Crystal record: Zr2TaVN2 (P4mm)

This crystal was modelled from TiVN (P4/nmm; itself a constructed crystal) by replacing 50% of the V by Ta in an ordered pattern, then replacing Ti by Zr.

r2SCAN: meta-GGA DFT (VASP), gave the structure
PBEsol: plane-wave DFT (VASP), relaxed for itself
PET-OMat-S: machine-learned potential, relaxed for itself
HLE17: meta-GGA DFT (VASP), at the r2SCAN geometry

Computing times, on virtual CPUs of a shared Intel Xeon server
Method | k-points | One run
r2SCAN (VASP) | 13×13×5 | not given
PBEsol (VASP) | 13×13×5 | not given
LAK (VASP) | 13×13×5 | not given
HLE17 (VASP) | 13×13×5 | not given
PET-OMat-S | n/a | under 1 s on 1 CPU
PBEsol+DMFT (w2dynamics) | 10×10×6 | 5.1 min on 8 CPUs
One run is the wall time to compute the 6-atom cell from scratch, at fixed geometry with those k-points, plus any analysis of its bands, orbitals and charges, which differs between methods. DMFT's k-points and times are for primitive cells, which can have fewer atoms, and one run covers its bands and all the iterations of its loop.

HLE17 is the meta-GGA TPSS with its exchange raised by a quarter and its correlation halved, for band gaps. The density of states is a broadened average over interpolated bands, and can be 20% or more from the value at the Fermi level itself.

data_Zr2TaVN2
_symmetry_space_group_name_H-M 'P4mm'
_symmetry_Int_Tables_number 99
_cell_length_a 3.287
_cell_length_b 3.287
_cell_length_c 7.554
_cell_angle_alpha 90
_cell_angle_beta 90
_cell_angle_gamma 90
loop_
_atom_site_label
_atom_site_fract_x
_atom_site_fract_y
_atom_site_fract_z
N1 0.5 0.5 0.8578
N2 0 0 0.1493
Zr1 0.5 0.5 0.155
Zr2 0 0 0.8516
Ta1 0.5 0.5 0.5732
V1 0 0 0.4131

Property | r2SCAN | PBEsol | PET-OMat-S | HLE17
Formation energy (eV/atom) | −1.355 | −1.327 | −1.219 | n/a
Volume per atom (Å³) | 13.60 | 13.32 | 13.69 | n/a
Bulk modulus (GPa) | n/a | n/a | 204 | n/a
Density of states within 0.4 eV of E_F (states/eV per atom) | 0.43 | 0.47 | n/a | 0.52

It has no band gap in r2SCAN, and the states at the Fermi level are mainly V d and Zr d. Dynamical mean-field theory (PBEsol+DMFT in w2dynamics; U = 5.8 eV and J = 0.64 eV on V d; a static U of 6 eV on N p) describes the paramagnet at 600 K. Such results depend on U and J, and some true Mott insulators stay metals. The paramagnet is a Fermi liquid. It has a mass enhancement of 1.2 and no large unscreened d moment.

At 0 K, PET-OMat-S finds no imaginary vibration in a supercell of 24 atoms.